Relaxed surfaces of InZn4Li7Si4S16 (P2)

Miller indices refer to the conventional cell with roughly a = 7.9 Å, b = 10.2 Å, c = 7.9 Å, beta = 90.3°. A slab's termination, or an adsorbate's site, needn't be the most stable one. Unless it was free, the lattice is the bulk crystal's, which may come from another functional.

A (11-1) slab (3 In, 21 Li, 48 S, 12 Si and 12 Zn atoms), relaxed in r2SCAN with the first 36 atoms held:
96
Lattice="11.3132 0 0 -5.3816 11.6598 0 0 0 29.1006" pbc="T T F"
Li 2.578 3.929 11.986
Li 8.185 3.885 12.065
Li 5.482 9.965 12.103
Li -0.1 9.924 12.177
S 7.286 8.358 12.694
S 9.664 2.045 12.773
S 3.99 2.093 12.854
S 1.277 7.949 12.91
Zn 8.072 0.349 13.279
Zn 2.416 0.395 13.305
Zn -0.275 6.259 13.323
In 5.382 6.461 13.435
S 6.642 4.042 13.989
S 0.85 4.25 14.009
S 3.756 10.037 14.059
S -1.691 10.268 14.109
Si -0.477 2.526 14.49
Si 5.309 2.533 14.476
Si -2.936 8.585 14.482
Si 2.386 8.478 14.674
S 6.481 0.825 14.984
S 0.841 0.918 14.982
S -1.827 6.81 14.974
S 3.477 6.846 15.435
Zn 2.416 4.8 15.736
Li 8.072 4.865 15.772
Li 5.382 10.695 15.772
Li -0.275 10.815 15.838
S 9.503 2.918 16.026
S 7.007 8.895 16.128
S 3.981 3.046 16.191
S 1.141 9.06 16.297
Li 7.96 1.207 16.918
Li 2.253 1.163 16.998
Li -0.45 7.242 17.035
Li 5.281 7.201 17.11
In -0.437 8.875 7.479
S 4.459 5.02 7.599
S 1.687 10.845 7.845
Li 5.489 0.881 7.896
S -1.591 4.93 7.926
S -4.09 10.63 8.023
Li 0.987 1.461 8.422
Zn 8.574 3.27 8.898
Zn 2.64 5.175 8.956
Zn 5.853 9.115 8.972
S 3.536 1.179 9.104
S 9.564 1.236 9.079
S 1.003 6.894 9.06
S 6.856 7.055 9.162
Si 5.494 5.367 9.389
Si -0.321 5.298 9.538
Si 2.808 11.278 9.55
Si -2.832 11.072 9.689
S 1.013 3.646 9.908
S 6.64 3.627 10.014
S -1.521 9.434 10.14
S 3.987 9.55 10.149
Li 5.211 1.755 10.836
Zn -2.846 7.623 10.843
Li -0.262 1.746 10.934
S 3.989 5.654 10.882
Li 2.575 7.686 10.854
S 6.934 0.042 11.243
S -1.501 5.743 11.334
S -4.125 11.604 11.325
S 1.082 5.319 17.549
S -1.712 10.953 17.688
S 3.956 11.112 17.653
S 6.723 5.37 18.099
Zn -3.225 9.256 18.217
Zn 2.434 9.358 18.25
Zn 5.222 3.616 18.424
In -0.677 3.68 18.387
S 0.805 1.545 18.692
S 6.141 1.472 18.874
S 3.497 7.397 18.925
S -2.094 7.38 19.047
Si 10.697 0.055 19.215
Si 2.255 5.685 19.434
Si -0.544 11.466 19.407
S 6.331 9.925 19.677
S 3.508 4.028 19.845
S 0.91 9.93 19.907
Si 7.662 6.085 20.01
Zn 9.139 2.92 20.273
Li 2.433 1.958 20.486
Li -0.185 7.818 20.459
Li 7.373 0.305 20.632
Li 4.939 8.156 20.6
S 9.661 0.787 20.934
S 0.89 5.833 20.933
S 3.681 0.004 21.118
Li -3.217 9.543 21.239
S 7.997 4.447 21.302
S 6.864 7.341 21.471

A (11-1) slab (3 In, 21 Li, 48 S, 12 Si and 12 Zn atoms), relaxed in r2SCAN with the first 39 atoms held:
96
Lattice="11.3132 0 0 -5.3816 11.6598 0 0 0 29.2497" pbc="T T F"
S 1.141 0.123 11.402
Li 2.578 3.929 12.023
Li 8.185 3.885 12.103
Li 5.482 9.965 12.14
Li -0.1 9.924 12.214
S 7.286 8.358 12.732
S 9.664 2.045 12.811
S 3.99 2.093 12.891
S 1.277 7.949 12.948
Zn 8.072 0.349 13.317
Zn 2.416 0.395 13.342
Zn -0.275 6.259 13.361
In 5.382 6.461 13.472
S 6.642 4.042 14.027
S 0.85 4.25 14.046
S 3.756 10.037 14.097
S -1.691 10.268 14.146
Si -0.477 2.526 14.527
Si 5.309 2.533 14.514
Si -2.936 8.585 14.519
Si 2.386 8.478 14.711
S 6.481 0.825 15.021
S 0.841 0.918 15.019
S -1.827 6.81 15.011
S 3.477 6.846 15.473
Zn 2.416 4.8 15.773
Li 8.072 4.865 15.809
Li 5.382 10.695 15.809
Li -0.275 10.815 15.875
S 9.503 2.918 16.063
S 3.981 3.046 16.228
S 7.007 8.895 16.165
S 1.141 9.06 16.335
Li 2.253 1.163 17.035
Li 7.96 1.207 16.956
Li -0.45 7.242 17.073
Li 5.281 7.201 17.147
S 1.354 5.636 17.664
S -1.649 10.982 17.743
S 4.512 4.679 7.62
In -0.667 8.877 7.59
Li 5.577 0.899 7.916
S 1.575 10.713 7.911
S -1.494 4.943 7.982
S -4.109 10.716 8.059
Li 2.996 6.375 8.428
Zn 8.693 3.227 8.884
S 9.483 1.12 8.99
Zn 5.902 9.164 8.999
Zn 3.039 3.547 9.1
S 6.823 7.018 9.139
S 3.674 1.275 9.232
S 0.909 7.116 9.198
Si 5.571 5.26 9.404
Si -0.239 5.398 9.593
Si 2.755 11.21 9.559
Si -2.993 11.233 9.757
S 6.747 3.582 10.05
S 0.962 3.69 10.118
S 3.979 9.474 10.136
S -1.634 9.612 10.227
S 3.925 5.494 10.713
Li -0.38 1.775 10.768
Zn -2.832 7.675 10.855
Li 5.355 1.721 10.973
Li 2.577 7.641 10.979
S 1.557 11.618 11.305
S -1.502 5.794 11.365
S 4.003 11.135 17.663
S 6.713 5.379 18.044
Zn -3.212 9.31 18.239
Zn 2.492 9.411 18.283
Zn 5.158 3.661 18.357
In -0.736 3.898 18.439
S 0.743 1.642 18.718
S 6.213 1.579 18.846
S -2.071 7.379 19.025
S 3.683 7.542 19.078
Si 10.681 0.113 19.269
Si 2.447 5.825 19.512
Si -0.425 11.443 19.489
S 6.413 10.013 19.74
Si 7.678 6.055 19.915
S 3.606 4.106 19.956
S 1.011 9.968 19.952
Zn 8.036 2.174 20.182
Li -0.101 7.927 20.338
Li 2.495 1.948 20.366
Li 5.076 8.316 20.768
S 9.57 0.705 20.956
S 8.185 4.288 21.049
S 3.763 0.078 21.15
S 1.133 6.099 21.112
Li -0.777 4.687 21.185
Li -3.107 9.595 21.242
S 6.975 7.231 21.474

A (111) slab (3 In, 21 Li, 48 S, 12 Si and 12 Zn atoms), relaxed in r2SCAN with the first 41 atoms held:
96
Lattice="11.2815 0 0 5.365 11.6675 0 0 0 29.2988" pbc="T T F"
S 10.242 1.438 11.31
S 7.372 7.621 11.515
Li 11.742 11.442 12.113
Li 6.008 11.464 12.073
Li 3.413 5.845 12.174
Li 8.972 5.807 12.242
S 7.445 3.901 12.849
S 4.573 9.602 12.816
S 10.166 9.681 12.842
Zn 3.51 2.038 13.34
S 2.208 3.962 13.263
Li 9.151 2.103 13.376
Li 11.833 7.937 13.376
Li 6.192 8.057 13.442
S 8.059 0 13.91
S 2.342 0.1 14.124
S 5.013 6.192 14.097
S 10.733 5.895 14.168
Si 6.212 4.485 14.51
Si 14.643 10.1 14.5
Si 9.024 10.038 14.612
Si 12.089 4.328 14.792
S 4.812 2.994 15.012
S 7.812 8.347 15.085
S 13.501 8.41 15.137
S 10.856 2.611 15.18
Zn 9.151 6.522 15.822
Zn 3.51 6.567 15.847
Zn 0.827 0.767 15.866
In 6.468 0.969 15.977
S 7.569 4.787 16.169
S 15.96 10.605 16.225
S 10.242 10.37 16.254
S 13.289 4.885 16.458
Li 11.924 8.728 17.017
Li 9.329 3.109 17.117
Li 6.377 8.706 17.057
Li 3.607 3.071 17.186
S 2.08 1.165 17.792
S 4.801 6.945 17.786
S 10.489 6.867 17.759
Li 9.354 7.323 7.688
S 13.283 7.3 7.737
S 10.146 0.924 7.875
S 4.482 1.087 8.007
Li 11.558 2.836 8.121
S 7.196 6.474 8.118
Li 11.339 10.994 8.508
S 10.742 5.409 8.583
Li 3.074 5.285 8.706
Li 5.76 10.926 8.746
Zn 8.565 4.83 8.929
S 10.383 8.835 9.132
Si 11.897 7.281 9.204
S 7.638 2.806 9.273
S 4.895 8.712 9.263
Si 9.045 1.12 9.624
S 2.113 3.068 9.591
Si 3.389 1.335 9.695
Si 6.114 7.096 9.845
S 13.17 11.077 10.084
S 7.609 11.248 10.286
S 4.904 5.393 10.36
Zn 14.432 9.156 10.722
Zn 6.12 3.481 10.937
Zn 8.848 9.345 10.867
S 12.86 7.386 11.179
In 11.318 3.99 11.277
S 4.742 1.653 11.456
Li 6.425 5.204 18.195
Zn 14.913 10.889 18.303
Li 9.099 11.034 18.325
Li 12.1 5.288 18.488
S 8.231 1.23 18.623
S 7.929 8.983 18.973
S 13.606 9.046 18.994
S 5.306 3.205 19.128
S 10.917 3.285 19.124
Si 9.285 7.43 19.427
Si 0.901 1.566 19.53
Si 3.686 7.341 19.574
Si 6.563 1.591 19.899
S 8.069 5.687 19.963
S 16.476 11.435 20.004
Zn 3.337 3.624 20.245
S 13.721 5.713 20.183
Zn 11.716 9.508 20.237
Zn 9 3.626 20.302
S 10.731 11.558 20.293
Li 9.19 0.784 20.901
S 10.488 7.846 21.103
S 2.138 1.962 21.173
S 4.823 7.933 21.208
Li 6.18 6.064 21.297
In 7.109 9.749 21.52
S 7.573 2.386 21.637

A (110) slab (2 In, 14 Li, 32 S, 8 Si and 8 Zn atoms), relaxed in r2SCAN with the first 24 atoms held:
64
Lattice="7.7913 0 0 0.023 13.0819 0 0 0 27.0305" pbc="T T F"
Li 1.992 0.455 11.344
Si 5.833 0.468 11.33
Si 5.848 6.765 11.34
Zn 0.034 3.682 11.442
Li 3.942 10.222 11.443
Li 3.93 3.574 11.529
Li 2.044 6.841 11.529
In 0.046 10.013 11.611
S 5.86 7.109 13.477
S 5.843 0.613 13.554
S 0.243 3.929 13.779
S 3.755 4.048 13.798
S 3.733 10.541 13.948
S 2.017 0.953 13.977
S 2.023 7.559 14.038
S 0.229 10.533 14.344
Si 2.027 3.091 14.604
Li 5.868 3.075 14.613
Li 0.046 6.239 14.635
Zn 3.942 6.281 14.601
Zn 0.057 12.838 14.588
Li 5.839 9.402 14.724
Zn 3.953 12.751 14.658
Si 2.036 9.569 14.839
S 5.868 8.6 7.289
S 0.268 5.458 7.528
S 1.951 2.526 7.569
S 3.704 5.492 7.565
S 0.191 11.93 7.595
S 3.678 11.943 7.728
S 2.02 8.927 7.785
Zn 0.013 7.739 7.93
Li 5.903 10.792 8.056
Li 0.162 1.098 8.239
Zn 4.048 7.706 8.25
Li 5.88 4.99 8.299
Si 1.863 10.982 8.326
Zn 3.28 0.955 8.413
Si 1.995 4.561 8.361
S 1.977 4.548 10.525
S 4.094 1.394 10.584
S 7.581 1.451 10.641
S 1.968 11.165 10.584
S 5.89 4.758 10.732
S 7.691 7.734 10.67
S 4.148 7.819 10.656
S 5.885 11.444 10.826
S 1.938 3.11 16.672
S 7.679 13.056 16.847
S 4.15 6.421 16.874
S 4.159 12.944 16.92
S 5.979 3.429 17.046
S 7.66 6.461 17.044
S 2.008 9.663 16.972
S 5.886 9.971 17.222
Li 2.015 5.404 17.27
Zn 7.712 8.652 17.284
Li 4.021 2.242 17.382
Li 1.983 12.061 17.551
Li 4.045 8.574 17.728
Si 5.983 12.109 17.786
Si 5.81 5.387 18.056
In 7.554 2.084 18.927
S 6.074 12.576 19.743
